Relaxed crystal structures

Hg6CdAs4Br6 (Pa-3), relaxed in r2SCAN+rVV10:
{"group": "Pa-3", "cell": {"a": 12.404}, "sites": [["Hg", "24d", 0.0275, 0.2097, 0.7147], ["Cd", "4a", 0, 0, 0], ["As", "8c", 0.22, 0.22, 0.22], ["As", "8c", 0.3324, 0.3324, 0.3324], ["Br", "24d", 0.0366, 0.2192, 0.9602]]}

Cd4As2Br3 (Pa-3), relaxed in r2SCAN+rVV10:
{"group": "Pa-3", "cell": {"a": 12.623}, "sites": [["Cd", "24d", 0.0261, -0.0141, 0.2485], ["Cd", "8c", 0.2186, 0.2186, 0.2186], ["As", "8c", 0.4453, 0.4453, 0.4453], ["As", "8c", 0.101, 0.101, 0.101], ["Br", "24d", 0.1888, 0.432, 0.261]]}

Cd2AsBr (I-42d), relaxed in r2SCAN+rVV10:
{"group": "I-42d", "cell": {"a": 6.152, "c": 12.936}, "sites": [["As", "4a", 0, 0, 0], ["Br", "4b", 0, 0, 0.5], ["Cd", "8d", 0.1989, 0.25, 0.125]]}

Cd2AsBr (Pmc21), relaxed in r2SCAN+rVV10:
{"group": "Pmc2_1", "cell": {"a": 4.656, "b": 7.184, "c": 7.074}, "sites": [["Cd", "2a", 0, 0.0752, 0], ["Cd", "2b", 0.5, 0.3426, 0.4217], ["As", "2a", 0, 0.2333, 0.3216], ["Br", "2b", 0.5, 0.277, 0.8251]]}

HgCdAsBr (Pmc21), relaxed in r2SCAN+rVV10:
{"group": "Pmc2_1", "cell": {"a": 4.724, "b": 7.396, "c": 6.997}, "sites": [["Hg", "2a", 0, 0.0167, 0.01], ["Cd", "2b", 0.5, 0.3534, 0.3745], ["As", "2a", 0, 0.2404, 0.2769], ["Br", "2b", 0.5, 0.2929, 0.7703]]}

HgCdAsBr (Pmma), relaxed in r2SCAN+rVV10:
{"group": "Pmma", "cell": {"a": 10.922, "b": 4.72, "c": 9.443}, "sites": [["Hg", "2a", 0, 0, 0], ["Hg", "2e", 0.25, 0, 0.2679], ["Cd", "4j", 0.0747, 0.5, 0.7147], ["As", "4i", 0.0215, 0, 0.2651], ["Br", "2f", 0.25, 0.5, 0.5108], ["Br", "2f", 0.25, 0.5, 0.9325]]}

HgCd3As2Br2 (Pmma), relaxed in r2SCAN+rVV10:
{"group": "Pmma", "cell": {"a": 11.181, "b": 4.679, "c": 9.096}, "sites": [["Hg", "2a", 0, 0, 0], ["Cd", "2e", 0.25, 0, 0.2884], ["Cd", "4j", 0.075, 0.5, 0.7172], ["As", "4i", 0.0231, 0, 0.2748], ["Br", "2f", 0.25, 0.5, 0.5018], ["Br", "2f", 0.25, 0.5, 0.938]]}

HgCd3As2Br2 (P2/m), relaxed in r2SCAN+rVV10:
{"group": "P2/m", "cell": {"a": 7.113, "b": 4.648, "c": 7.148, "beta": 104.97}, "sites": [["Cd", "1a", 0, 0, 0], ["Hg", "1d", 0.5, 0, 0], ["As", "2m", 0.1844, 0, 0.7378], ["Cd", "2n", 0.2733, 0.5, 0.6261], ["Br", "2n", 0.7052, 0.5, 0.7463]]}

HgCdAsBr (P2/m), relaxed in r2SCAN+rVV10:
{"group": "P2/m", "cell": {"a": 7.105, "b": 4.72, "c": 7.147, "beta": 101.8}, "sites": [["Hg", "1a", 0, 0, 0], ["Hg", "1d", 0.5, 0, 0], ["As", "2m", 0.1945, 0, 0.7444], ["Cd", "2n", 0.2791, 0.5, 0.6337], ["Br", "2n", 0.6931, 0.5, 0.7357]]}

Cd2AsBr (P2/m), relaxed in r2SCAN+rVV10:
{"group": "P2/m", "cell": {"a": 7.173, "b": 4.646, "c": 7.02, "beta": 102.7}, "sites": [["Cd", "1a", 0, 0, 0], ["Cd", "1d", 0.5, 0, 0], ["As", "2m", 0.192, 0, 0.7374], ["Cd", "2n", 0.2598, 0.5, 0.6124], ["Br", "2n", 0.6945, 0.5, 0.7598]]}

Hg3Cd5As4Br4 (P2/m), relaxed in r2SCAN+rVV10:
{"group": "P2/m", "cell": {"a": 14.221, "b": 4.678, "c": 7.157, "beta": 103.51}, "sites": [["Cd", "1a", 0, 0, 0], ["Hg", "1d", 0.5, 0, 0], ["Hg", "2m", 0.2486, 0, -0.0114], ["As", "2m", 0.0924, 0, 0.734], ["As", "2m", 0.5967, 0, 0.749], ["Cd", "2n", 0.1346, 0.5, 0.6185], ["Cd", "2n", 0.6415, 0.5, 0.6415], ["Br", "2n", 0.344, 0.5, 0.7239], ["Br", "2n", 0.8551, 0.5, 0.7566]]}

Hg3Cd5As4Br4 (Pmm2), relaxed in r2SCAN+rVV10:
{"group": "Pmm2", "cell": {"a": 11.04, "b": 4.701, "c": 9.283}, "sites": [["Hg", "2e", 0.2469, 0, 0], ["Cd", "1a", 0, 0, 0.2858], ["Hg", "1c", 0.5, 0, 0.7293], ["As", "2e", 0.2285, 0, 0.2694], ["As", "2e", 0.2733, 0, 0.7305], ["Cd", "2f", 0.1782, 0.5, 0.7098], ["Cd", "2f", 0.3276, 0.5, 0.2793], ["Br", "1b", 0, 0.5, 0.5011], ["Br", "1b", 0, 0.5, 0.9257], ["Br", "1d", 0.5, 0.5, 0.4884], ["Br", "1d", 0.5, 0.5, 0.0574]]}

Hg3Cd5As4Br4 (P2/m), relaxed in r2SCAN+rVV10:
{"group": "P2/m", "cell": {"a": 7.108, "b": 9.365, "c": 7.152, "beta": 103.4}, "sites": [["Cd", "1a", 0, 0, 0], ["Hg", "1b", 0, 0.5, 0], ["Hg", "1d", 0.5, 0, 0], ["Hg", "1e", 0.5, 0.5, 0], ["As", "2m", 0.1894, 0, 0.7412], ["As", "2n", 0.1893, 0.5, 0.7419], ["Cd", "4o", 0.2766, 0.2488, 0.6302], ["Br", "4o", 0.6982, 0.2467, 0.7399]]}
